Relaxed structures: Ia-3d Y3Al5O12(110) on F-43m ZnTe(110)

1 cell of Y3Al5O12(110) on 4 of ZnTe(110), with [1-1-1] along [1-1-1]; the film is strained by +1.6% and +1.6% in the plane and −0.9% along its normal. The learned potential PET-MAD placed the film on the substrate, for up to three pairs of terminations. DFT then relaxed up to 6 Å on each side of the interface, with the rest of the substrate held and the rest of the film rigid, and the same atoms of each slab alone.

The strained slab of Ia-3d Y3Al5O12(110) alone (50 Al, 120 O and 30 Y atoms), relaxed in r2SCAN+rVV10:
200
Lattice="8.606 6.0853 0 -8.606 6.0853 0 0 0 34.56" pbc="T T F"
O 7.121 6.985 6.629
Y -2.722 2.605 7.297
Al 6.017 5.835 7.29
O 4.64 6.903 7.368
O -6.119 6.346 7.574
O 0.233 10.86 7.618
Y 0.47 0.893 7.906
O 0.696 3.588 7.892
O 2.15 7.856 7.952
Y 2.241 10.278 8.114
O 6.135 4.451 8.223
Al 2.332 3.93 8.255
O 3.577 2.783 8.364
Al 0.591 7.346 8.37
O -0.792 8.32 8.394
O -4.25 3.169 8.659
O -3.526 6.114 8.723
O -1.316 2.415 8.9
Al 3.598 7.177 8.936
Al -5.112 7.04 8.97
Al -0.774 10.13 8.971
O 2.936 5.354 9.062
O 0.105 5.889 9.164
Al -0.464 4.084 9.255
O 8.034 5.997 9.724
Al -3.861 4.525 9.85
O 1.815 1.486 9.859
O -5.505 5.256 9.881
O 5.176 6.745 9.934
Y -1.943 7.091 9.902
O 0.9 9.783 9.9
Y 4.703 4.001 10
O -2.021 4.646 10.011
Al 6.874 7.238 10.11
O -4.045 7.844 10.548
O -1.759 9.586 10.522
O 2.749 7.571 10.624
O 0.313 3.764 10.806
Y -7.245 5.666 11.15
Al 1.563 2.594 11.195
Al 1.475 8.717 11.171
Y 1.486 5.692 11.257
O 2.808 3.796 11.546
O -3.951 3.687 11.601
O 0.219 7.549 11.572
O -1.706 1.771 11.739
Y 4.7 7.253 12.128
Y -1.828 4.187 12.2
O 5.154 4.811 12.184
O -2.24 6.604 12.183
Al -3.912 7.215 12.188
Al -1.792 10.253 12.158
O 1.036 1.477 12.436
O 1.902 9.882 12.42
O -5.147 6.01 12.586
O -0.565 11.486 12.55
O 0.001 5.418 13.05
O 2.939 5.997 13.049
Al -0.681 1.143 13.218
Al -4.985 4.186 13.218
Al 3.621 4.186 13.218
Al -0.682 7.229 13.218
O -4.303 8.46 13.386
O -1.365 9.039 13.388
O -0.843 2.956 13.895
O 3.783 8.459 13.896
O -3.271 4.553 14.047
O 6.21 6.861 14.047
O 2.068 3.583 14.202
O 0.873 7.833 14.202
Al 0.394 4.18 14.258
Y -6.068 7.228 14.265
Al 2.545 7.236 14.258
Y 0.399 10.273 14.265
O 0.345 0.535 14.723
O -6.011 4.795 14.723
O 4.474 4.56 14.898
O -1.536 6.854 14.899
Y -2.832 2.665 15.316
Al -2.832 5.712 15.317
Al 5.769 5.704 15.317
Y -2.832 8.75 15.317
O -4.127 6.855 15.737
O -1.541 10.647 15.736
O 0.346 4.799 15.912
O 2.592 6.615 15.911
Al 0.397 1.15 16.377
O 2.072 1.746 16.432
Y 2.541 4.189 16.367
Y 0.398 7.227 16.367
O 0.867 9.671 16.431
Al 2.543 10.265 16.377
O -2.395 4.551 16.587
O 5.333 6.866 16.587
O -0.844 2.371 16.738
O 3.783 9.045 16.738
O -1.37 8.46 17.246
O -4.299 9.042 17.247
Al -0.682 4.187 17.416
Al -4.985 7.23 17.416
Al 3.621 7.23 17.416
Al -0.682 10.273 17.416
O -5.674 5.418 17.586
O 0.005 12.084 17.586
O 3.458 5.414 18.095
O -0.519 6.002 18.095
O 1.031 3.823 18.246
O 1.907 7.593 18.245
O 6.374 4.789 18.4
O -3.436 6.628 18.4
Y -3.904 4.186 18.464
Al 4.699 4.193 18.457
Al -1.76 7.223 18.456
Y 6.843 7.231 18.465
O -1.71 3.573 18.92
O 4.65 7.842 18.92
O -5.843 7.604 19.096
O 0.176 9.896 19.095
Al 1.469 2.66 19.515
Y -7.138 5.707 19.514
Y 1.469 5.707 19.515
Al 1.471 8.754 19.515
O 0.173 1.519 19.936
O 2.766 9.898 19.934
O 4.649 3.579 20.111
O -1.708 7.838 20.11
Al -1.759 4.192 20.575
O -3.432 4.79 20.63
O 6.371 6.625 20.63
Y -3.904 7.23 20.566
Al 4.697 7.222 20.574
Y -1.763 10.271 20.566
O 1.908 3.818 20.785
O 1.033 7.596 20.785
O -0.521 5.416 20.935
O 3.461 5.999 20.936
O -5.667 5.997 21.445
O 0.001 11.504 21.446
Al -0.682 1.144 21.615
Al -4.985 4.186 21.614
Al 3.621 4.186 21.615
Al -0.682 7.228 21.614
O -1.365 2.954 21.784
O 4.303 8.46 21.783
O -4.823 8.459 22.293
O -0.843 9.041 22.291
O 5.335 4.553 22.444
O -2.396 6.861 22.443
O 0.884 1.801 22.65
O 2.056 9.645 22.627
Al 0.381 10.256 22.65
Y 0.401 4.235 22.708
Al -6.051 7.231 22.687
Y 2.538 7.231 22.702
O 0.367 6.601 23.144
O 2.567 4.787 23.175
O 7.103 6.802 23.219
O -4.113 4.544 23.27
Y -2.791 2.681 23.583
Al -2.837 5.692 23.667
Al 5.828 5.687 23.708
Y -2.851 8.754 23.742
O 4.59 6.91 24.047
O -1.495 4.608 24.082
O -6.027 6.54 24.315
O 0.268 10.884 24.29
Y 0.302 0.953 24.686
Y 2.395 10.147 24.83
Al 2.688 4.311 24.884
Al 0.4 7.155 24.868
O 2.1 7.762 24.908
O 6.252 4.556 24.983
O -3.337 6.775 24.959
O 3.791 2.943 25.133
O -0.877 8.383 25.095
O -1.379 2.421 25.304
O 1.03 3.688 25.324
O 4.265 9.062 25.587
Al -5.013 7.241 25.817
Al 3.996 7.177 25.755
Al -0.812 4.235 25.851
O 3.406 5.505 25.927
Al -0.826 10.098 25.903
O -0.175 5.973 26.031
O 1.83 1.349 26.568
Al -3.855 4.286 26.589
O 0.917 10.063 26.589
O -5.249 5.297 26.678
O 8.015 6.191 26.712
Y -1.961 7.237 26.815
Al -1.603 1.587 26.871
O -2.284 4.784 26.862
O 5.329 7.177 27.003
Al 1.327 2.988 27.111
Y 4.599 3.911 27.127
O -4.004 7.733 27.246
O -1.787 9.429 27.306
O -0.403 2.881 27.501
Y -7.305 5.671 27.649
O 2.615 3.698 27.938
